Relaxed surfaces of CaSiO3 (C2/c)

Miller indices refer to the conventional cell with roughly a = 12.0 Å, b = 6.9 Å, c = 10.6 Å, beta = 111.3°. A slab's termination, or an adsorbate's site, needn't be the most stable one. Unless it was free, the lattice is the bulk crystal's, which may come from another functional.

A (10-1) slab (12 Ca, 36 O and 12 Si atoms), relaxed in r2SCAN with the first 24 atoms held:
60
Lattice="6.8461 0 0 0 12.6455 0 0 0 24.7468" pbc="T T F"
O 3.805 1.315 9.705
O 0.692 4.862 9.675
O 6.464 7.637 9.705
O 2.731 11.184 9.675
O 5.519 3.258 9.879
O 4.75 9.581 9.879
Si 0.323 3.366 10.058
Si 3.1 9.689 10.058
Ca 1.775 0.498 10.32
Ca 1.648 6.821 10.32
O 4.078 6.014 10.834
O 6.191 12.336 10.834
O 0.655 2.593 11.414
O 2.768 8.915 11.414
Ca 5.071 1.786 11.928
Ca 5.198 8.108 11.928
Si 3.746 5.241 12.19
Si 6.523 11.563 12.19
O 2.096 5.348 12.369
O 1.327 11.671 12.369
O 3.041 0.969 12.543
O 0.382 7.292 12.543
O 4.115 3.745 12.573
O 6.154 10.068 12.573
O 0.823 2.524 6.393
O 2.6 8.846 6.397
Ca 1.862 4.239 7.451
Ca 1.56 10.566 7.453
Si 0.363 1.569 7.551
Si 3.06 7.887 7.553
O 0.771 0.034 7.818
O 5.554 1.523 7.842
O 2.65 6.352 7.819
O 4.715 7.841 7.844
O 3.853 3.632 8.053
O 6.413 9.955 8.051
Si 4.548 2.415 8.808
Si 5.721 8.737 8.807
O 0.978 2.369 8.921
Ca 4.986 5.614 8.887
O 2.445 8.689 8.923
Ca 5.281 11.94 8.887
O 4.402 6.24 13.325
O 5.868 12.562 13.325
Ca 1.558 2.992 13.364
Si 1.125 6.193 13.44
Ca 1.86 9.316 13.361
Si 2.298 12.516 13.44
O 0.431 4.975 14.196
O 2.991 11.297 14.196
O 1.293 0.762 14.406
O 6.079 2.253 14.427
O 2.129 7.086 14.407
O 4.193 8.577 14.425
Si 6.484 0.716 14.695
Si 3.785 7.041 14.694
Ca 5.284 4.365 14.797
Ca 4.983 10.689 14.796
O 4.244 6.084 15.851
O 6.023 12.405 15.852

A (10-1) slab with H2O added as an adsorbate (12 Ca, 2 H, 37 O and 12 Si atoms), relaxed in r2SCAN with the first 18 atoms held:
63
Lattice="6.8461 0 0 0 12.6455 0 0 0 24.7468" pbc="T T F"
O 0.823 2.524 6.394
O 2.6 8.846 6.398
Ca 1.862 4.239 7.452
Ca 1.56 10.566 7.454
Si 0.363 1.569 7.551
Si 3.06 7.887 7.554
O 0.771 0.034 7.819
O 5.554 1.523 7.843
O 2.65 6.352 7.82
O 4.715 7.841 7.845
O 3.853 3.632 8.054
O 6.413 9.955 8.051
Si 4.548 2.415 8.808
Si 5.721 8.737 8.808
O 0.978 2.369 8.922
Ca 4.986 5.614 8.888
O 2.445 8.689 8.924
Ca 5.281 11.94 8.888
O 0.62 4.856 9.504
O 2.816 11.181 9.473
O 3.807 1.314 9.695
O 6.459 7.635 9.69
O 5.517 3.224 9.917
O 4.767 9.555 9.919
Si 3.127 9.708 10.028
Si 0.313 3.379 10.051
Ca 1.8 0.479 10.193
Ca 1.6 6.808 10.241
O 3.917 6.042 10.73
O 6.307 12.296 10.741
O 0.67 2.786 11.487
O 2.794 9.136 11.477
Ca 5.052 1.996 12.004
Ca 5.259 8.349 12.01
Si 3.667 5.432 12.181
Si 6.625 11.759 12.206
O 1.411 11.967 12.326
O 2.033 5.535 12.405
O 0.376 7.509 12.632
O 4.082 3.964 12.651
O 3.13 1.203 12.808
O 6.314 10.288 12.773
O 5.907 0.152 13.252
O 4.361 6.477 13.251
Ca 1.728 3.124 13.448
Ca 1.797 9.488 13.381
Si 2.311 0.052 13.542
Si 1.099 6.389 13.503
O 0.355 5.236 14.308
O 2.932 11.418 14.258
O 6.071 2.442 14.408
O 2.144 7.271 14.446
O 4.251 8.762 14.413
O 1.263 0.899 14.49
Si 6.455 0.909 14.684
Ca 5.187 4.457 14.749
Si 3.803 7.248 14.656
Ca 4.971 10.877 14.801
H 1.695 4.675 15.439
O 2.597 4.3 15.526
O 4.243 6.289 15.831
O 5.924 12.61 15.818
H 3.111 5.106 15.856

A (10-1) slab with H2O added as an adsorbate (12 Ca, 2 H, 37 O and 12 Si atoms), relaxed in r2SCAN with the first 18 atoms held:
63
Lattice="6.8461 0 0 0 12.6455 0 0 0 24.7468" pbc="T T F"
O 0.823 2.524 6.394
O 2.6 8.846 6.398
Ca 1.862 4.239 7.452
Ca 1.56 10.566 7.454
Si 0.363 1.569 7.551
Si 3.06 7.887 7.554
O 0.771 0.034 7.819
O 5.554 1.523 7.843
O 2.65 6.352 7.82
O 4.715 7.841 7.845
O 3.853 3.632 8.054
O 6.413 9.955 8.051
Si 4.548 2.415 8.808
Si 5.721 8.737 8.808
O 0.978 2.369 8.922
Ca 4.986 5.614 8.888
O 2.445 8.689 8.924
Ca 5.281 11.94 8.888
O 0.64 4.848 9.547
O 2.791 11.178 9.529
O 3.812 1.313 9.693
O 6.457 7.634 9.691
O 5.52 3.229 9.903
O 4.761 9.548 9.915
Si 3.12 9.698 10.042
Si 0.316 3.361 10.07
Ca 1.826 0.522 10.316
Ca 1.606 6.808 10.263
O 3.994 6.108 10.8
O 6.205 12.318 10.787
O 0.659 2.719 11.49
O 2.804 9.064 11.475
Ca 5.013 1.865 11.908
Ca 5.237 8.195 11.899
Si 3.712 5.369 12.194
Si 6.521 11.676 12.209
O 1.315 11.769 12.327
O 2.078 5.439 12.414
O 0.397 7.42 12.519
O 3.074 0.983 12.587
O 4.209 3.909 12.558
O 6.171 10.19 12.725
O 5.875 0.069 13.301
Ca 1.656 9.441 13.285
Si 1.067 6.295 13.44
O 4.336 6.393 13.353
Si 2.3 12.543 13.454
Ca 1.55 3.12 13.613
O 0.263 5.172 14.195
O 2.943 11.273 14.168
O 2.072 7.231 14.406
O 1.316 0.744 14.459
O 6.197 2.327 14.506
Si 6.516 0.77 14.716
Ca 5.144 4.236 14.711
Si 3.698 7.179 14.678
O 4.301 8.629 14.674
Ca 4.946 10.771 14.826
O 2.97 3.784 15.346
O 6.002 12.459 15.85
O 3.997 6.174 15.935
H 3.359 5.405 15.963
H 2.762 3.253 16.121

A (10-1) slab with H2O added as an adsorbate (12 Ca, 2 H, 37 O and 12 Si atoms), relaxed in r2SCAN with the first 18 atoms held:
63
Lattice="6.8461 0 0 0 12.6455 0 0 0 24.7468" pbc="T T F"
O 0.823 2.524 6.394
O 2.6 8.846 6.398
Ca 1.862 4.239 7.452
Ca 1.56 10.566 7.454
Si 0.363 1.569 7.551
Si 3.06 7.887 7.554
O 0.771 0.034 7.819
O 5.554 1.523 7.843
O 2.65 6.352 7.82
O 4.715 7.841 7.845
O 3.853 3.632 8.054
O 6.413 9.955 8.051
Si 4.548 2.415 8.808
Si 5.721 8.737 8.808
O 0.978 2.369 8.922
Ca 4.986 5.614 8.888
O 2.445 8.689 8.924
Ca 5.281 11.94 8.888
O 0.637 4.849 9.541
O 2.792 11.178 9.526
O 3.812 1.312 9.693
O 6.456 7.633 9.689
O 5.519 3.227 9.905
O 4.762 9.549 9.915
Si 3.121 9.698 10.041
Si 0.316 3.363 10.069
Ca 1.824 0.521 10.309
Ca 1.603 6.808 10.264
O 3.989 6.102 10.797
O 6.217 12.321 10.782
O 0.659 2.726 11.49
O 2.804 9.066 11.474
Ca 5.016 1.867 11.909
Ca 5.232 8.199 11.911
Si 3.701 5.365 12.189
Si 6.529 11.68 12.205
O 1.322 11.78 12.328
O 2.067 5.445 12.405
O 0.392 7.425 12.519
O 3.075 0.998 12.599
O 4.186 3.9 12.557
O 6.179 10.195 12.72
O 5.878 0.07 13.296
Ca 1.665 9.441 13.289
Si 1.06 6.298 13.439
O 4.33 6.379 13.353
Si 2.3 12.555 13.46
Ca 1.564 3.128 13.6
O 0.254 5.173 14.19
O 2.942 11.284 14.175
O 2.067 7.231 14.404
O 1.311 0.754 14.464
O 6.186 2.334 14.492
O 4.291 8.638 14.622
Si 6.51 0.78 14.712
Ca 5.139 4.243 14.703
Si 3.694 7.185 14.666
Ca 4.95 10.78 14.814
O 2.963 3.836 15.352
O 5.992 12.47 15.845
H 3.37 5.429 15.948
O 3.999 6.207 15.939
H 2.697 3.379 16.154

A (10-1) slab with H2O added as an adsorbate (12 Ca, 2 H, 37 O and 12 Si atoms), relaxed in r2SCAN with the first 18 atoms held:
63
Lattice="6.8461 0 0 0 12.6455 0 0 0 24.7468" pbc="T T F"
O 0.823 2.524 6.394
O 2.6 8.846 6.398
Ca 1.862 4.239 7.452
Ca 1.56 10.566 7.454
Si 0.363 1.569 7.551
Si 3.06 7.887 7.554
O 0.771 0.034 7.819
O 5.554 1.523 7.843
O 2.65 6.352 7.82
O 4.715 7.841 7.845
O 3.853 3.632 8.054
O 6.413 9.955 8.051
Si 4.548 2.415 8.808
Si 5.721 8.737 8.808
O 0.978 2.369 8.922
Ca 4.986 5.614 8.888
O 2.445 8.689 8.924
Ca 5.281 11.94 8.888
O 0.63 4.852 9.525
O 2.801 11.181 9.504
O 3.809 1.316 9.699
O 6.461 7.637 9.689
O 5.515 3.227 9.911
O 4.764 9.553 9.915
Si 3.123 9.703 10.036
Si 0.311 3.371 10.058
Ca 1.808 0.499 10.261
Ca 1.603 6.809 10.264
O 3.983 6.077 10.761
O 6.259 12.295 10.768
O 0.653 2.75 11.487
O 2.804 9.103 11.479
Ca 5.258 8.256 11.94
Ca 5.015 1.936 11.959
Si 3.716 5.416 12.191
Si 6.573 11.713 12.217
O 1.363 11.871 12.342
O 2.08 5.483 12.389
O 0.392 7.439 12.532
O 4.168 3.955 12.64
O 3.076 1.127 12.711
O 6.24 10.236 12.765
O 5.892 0.119 13.277
O 4.357 6.478 13.285
Si 1.098 6.336 13.447
Ca 1.753 9.455 13.352
Ca 1.581 3.135 13.519
Si 2.304 12.632 13.51
O 0.356 5.168 14.21
O 2.958 11.36 14.212
O 2.092 7.265 14.399
O 1.286 0.813 14.507
O 6.145 2.39 14.463
O 4.254 8.669 14.633
Si 6.476 0.838 14.706
Ca 5.227 4.392 14.727
Si 3.733 7.167 14.708
Ca 4.961 10.792 14.83
O 2.897 3.824 15.56
H 3.104 4.797 15.818
O 4.032 6.08 15.822
O 5.936 12.543 15.841
H 2.692 3.347 16.369

A (10-1) slab with NH3 added as an adsorbate (12 Ca, 3 H, 1 N, 36 O and 12 Si atoms), relaxed in r2SCAN with the first 18 atoms held:
64
Lattice="6.8461 0 0 0 12.6455 0 0 0 24.7468" pbc="T T F"
O 0.823 2.524 6.394
O 2.6 8.846 6.398
Ca 1.862 4.239 7.452
Ca 1.56 10.566 7.454
Si 0.363 1.569 7.551
Si 3.06 7.887 7.554
O 0.771 0.034 7.819
O 5.554 1.523 7.843
O 2.65 6.352 7.82
O 4.715 7.841 7.845
O 3.853 3.632 8.054
O 6.413 9.955 8.051
Si 4.548 2.415 8.808
Si 5.721 8.737 8.808
O 0.978 2.369 8.922
Ca 4.986 5.614 8.888
O 2.445 8.689 8.924
Ca 5.281 11.94 8.888
O 0.573 4.866 9.407
O 2.85 11.185 9.404
O 3.799 1.323 9.7
O 6.474 7.65 9.701
O 5.508 3.223 9.928
O 4.764 9.549 9.926
Si 0.303 3.405 10.021
Si 3.123 9.725 10.021
Ca 1.788 0.448 10.091
Ca 1.632 6.766 10.134
O 3.881 5.946 10.703
O 6.394 12.256 10.692
O 0.693 2.914 11.476
O 2.752 9.247 11.486
Ca 4.966 2.251 12.112
Ca 5.33 8.554 12.1
Si 3.607 5.59 12.23
Si 6.709 11.904 12.207
O 1.466 12.264 12.33
O 1.979 5.842 12.375
O 3.918 4.156 12.877
O 6.443 10.461 12.861
O 0.29 7.704 13.01
O 3.165 1.434 13.116
O 5.897 0.297 13.192
O 4.358 6.7 13.173
Ca 1.59 3.296 13.455
Ca 1.845 9.547 13.469
Si 2.298 0.221 13.658
Si 1.137 6.528 13.662
O 6.155 2.637 14.213
O 4.242 8.969 14.347
O 2.884 11.538 14.315
O 0.546 5.244 14.394
O 1.179 0.941 14.631
Si 6.382 1.102 14.614
O 2.244 7.368 14.566
Si 3.907 7.421 14.649
Ca 4.957 11.068 14.763
Ca 5.301 4.641 14.919
O 5.645 0.343 15.779
O 4.521 6.547 15.79
H 4.667 2.132 16.571
N 4.414 3.105 16.765
H 3.416 3.122 16.942
H 4.836 3.337 17.66

A (10-1) slab with NH3 added as an adsorbate (12 Ca, 3 H, 1 N, 36 O and 12 Si atoms), relaxed in r2SCAN with the first 18 atoms held:
64
Lattice="6.8461 0 0 0 12.6455 0 0 0 24.7468" pbc="T T F"
O 0.823 2.524 6.394
O 2.6 8.846 6.398
Ca 1.862 4.239 7.452
Ca 1.56 10.566 7.454
Si 0.363 1.569 7.551
Si 3.06 7.887 7.554
O 0.771 0.034 7.819
O 5.554 1.523 7.843
O 2.65 6.352 7.82
O 4.715 7.841 7.845
O 3.853 3.632 8.054
O 6.413 9.955 8.051
Si 4.548 2.415 8.808
Si 5.721 8.737 8.808
O 0.978 2.369 8.922
Ca 4.986 5.614 8.888
O 2.445 8.689 8.924
Ca 5.281 11.94 8.888
O 0.619 4.856 9.499
O 2.814 11.182 9.474
O 3.806 1.317 9.698
O 6.462 7.641 9.696
O 5.514 3.228 9.915
O 4.765 9.554 9.919
Si 0.31 3.379 10.049
Si 3.124 9.709 10.03
Ca 1.797 0.48 10.199
Ca 1.607 6.807 10.227
O 3.931 6.053 10.72
O 6.303 12.297 10.743
O 0.661 2.786 11.485
O 2.786 9.138 11.478
Ca 5.029 2.004 12.004
Ca 5.266 8.352 12.015
Si 3.664 5.45 12.169
Si 6.621 11.766 12.21
O 1.403 11.979 12.334
O 2.033 5.577 12.371
O 4.056 3.978 12.65
O 0.366 7.527 12.703
O 3.118 1.21 12.818
O 6.305 10.298 12.78
O 4.364 6.484 13.243
O 5.898 0.163 13.253
Ca 1.814 9.466 13.404
Ca 1.692 3.147 13.451
Si 1.106 6.375 13.52
Si 2.298 0.062 13.554
O 0.392 5.167 14.262
O 2.918 11.429 14.274
O 6.053 2.448 14.433
O 4.209 8.773 14.397
O 1.248 0.904 14.508
O 2.156 7.226 14.483
Si 6.437 0.913 14.691
Ca 5.194 4.494 14.713
Si 3.817 7.241 14.667
Ca 4.961 10.876 14.785
N 2.604 3.968 15.845
H 1.635 4.289 15.825
O 4.332 6.31 15.824
O 5.9 12.614 15.824
H 3.096 4.803 16.191
H 2.664 3.245 16.554

A (10-1) slab with NH3 added as an adsorbate (12 Ca, 3 H, 1 N, 36 O and 12 Si atoms), relaxed in r2SCAN with the first 18 atoms held:
64
Lattice="6.8461 0 0 0 12.6455 0 0 0 24.7468" pbc="T T F"
O 0.823 2.524 6.394
O 2.6 8.846 6.398
Ca 1.862 4.239 7.452
Ca 1.56 10.566 7.454
Si 0.363 1.569 7.551
Si 3.06 7.887 7.554
O 0.771 0.034 7.819
O 5.554 1.523 7.843
O 2.65 6.352 7.82
O 4.715 7.841 7.845
O 3.853 3.632 8.054
O 6.413 9.955 8.051
Si 4.548 2.415 8.808
Si 5.721 8.737 8.808
O 0.978 2.369 8.922
Ca 4.986 5.614 8.888
O 2.445 8.689 8.924
Ca 5.281 11.94 8.888
O 0.575 4.867 9.411
O 2.846 11.185 9.409
O 3.799 1.321 9.698
O 6.473 7.651 9.704
O 5.507 3.225 9.926
O 4.764 9.551 9.924
Si 0.302 3.404 10.02
Si 3.123 9.724 10.021
Ca 1.787 0.449 10.095
Ca 1.632 6.767 10.139
O 3.882 5.946 10.704
O 6.388 12.26 10.696
O 0.688 2.907 11.474
O 2.756 9.238 11.486
Ca 4.977 2.241 12.114
Ca 5.329 8.542 12.095
Si 3.612 5.581 12.23
Si 6.704 11.897 12.208
O 1.462 12.253 12.329
O 1.982 5.827 12.378
O 3.926 4.147 12.875
O 6.439 10.452 12.858
O 0.295 7.696 13.001
O 3.164 1.426 13.097
O 5.898 0.288 13.201
O 4.362 6.69 13.176
Ca 1.592 3.295 13.447
Ca 1.847 9.538 13.467
Si 2.302 0.213 13.649
Si 1.137 6.519 13.66
O 6.161 2.628 14.216
O 2.893 11.53 14.304
O 0.542 5.238 14.392
O 4.244 8.959 14.35
O 1.189 0.935 14.631
Si 6.393 1.094 14.618
O 2.244 7.36 14.564
Si 3.908 7.412 14.65
Ca 4.962 11.058 14.766
Ca 5.296 4.627 14.926
O 5.65 0.34 15.783
O 4.518 6.534 15.79
H 4.674 2.1 16.545
N 4.386 3.062 16.748
H 3.384 3.037 16.906
H 4.783 3.294 17.653

A (10-1) slab (12 Ca, 36 O and 12 Si atoms), relaxed in r2SCAN with the first 18 atoms held:
60
Lattice="6.8461 0 0 0 12.6455 0 0 0 24.7468" pbc="T T F"
O 0.823 2.524 6.394
O 2.6 8.846 6.398
Ca 1.862 4.239 7.452
Ca 1.56 10.566 7.454
Si 0.363 1.569 7.551
Si 3.06 7.887 7.554
O 0.771 0.034 7.819
O 5.554 1.523 7.843
O 2.65 6.352 7.82
O 4.715 7.841 7.845
O 3.853 3.632 8.054
O 6.413 9.955 8.051
Si 4.548 2.415 8.808
Si 5.721 8.737 8.808
O 0.978 2.369 8.922
Ca 4.986 5.614 8.888
O 2.445 8.689 8.924
Ca 5.281 11.94 8.888
O 0.582 4.861 9.424
O 2.838 11.182 9.424
O 3.794 1.32 9.69
O 6.475 7.646 9.693
O 5.505 3.224 9.927
O 4.763 9.548 9.926
Si 0.3 3.398 10.026
Si 3.122 9.72 10.026
Ca 1.79 0.45 10.124
Ca 1.632 6.771 10.126
O 3.909 5.958 10.705
O 6.361 12.281 10.705
O 0.663 2.897 11.489
O 2.76 9.22 11.49
Ca 4.982 2.203 12.102
Ca 5.291 8.525 12.098
Si 3.61 5.564 12.215
Si 6.661 11.887 12.214
O 1.989 5.839 12.336
O 1.436 12.165 12.335
O 6.366 10.442 12.848
O 3.908 4.12 12.85
O 3.146 1.367 12.973
O 0.28 7.688 12.972
O 5.901 0.311 13.201
O 4.369 6.636 13.2
Ca 1.604 3.231 13.457
Ca 1.82 9.553 13.457
Si 2.293 0.19 13.613
Si 1.132 6.512 13.614
O 0.542 5.211 14.318
O 2.882 11.534 14.316
O 6.049 2.592 14.359
O 4.223 8.916 14.36
O 1.207 1.014 14.547
O 2.219 7.337 14.546
Si 6.395 1.052 14.661
Si 3.876 7.375 14.66
Ca 5.326 4.682 14.809
Ca 4.945 11.005 14.807
O 5.801 0.15 15.794
O 4.471 6.474 15.793
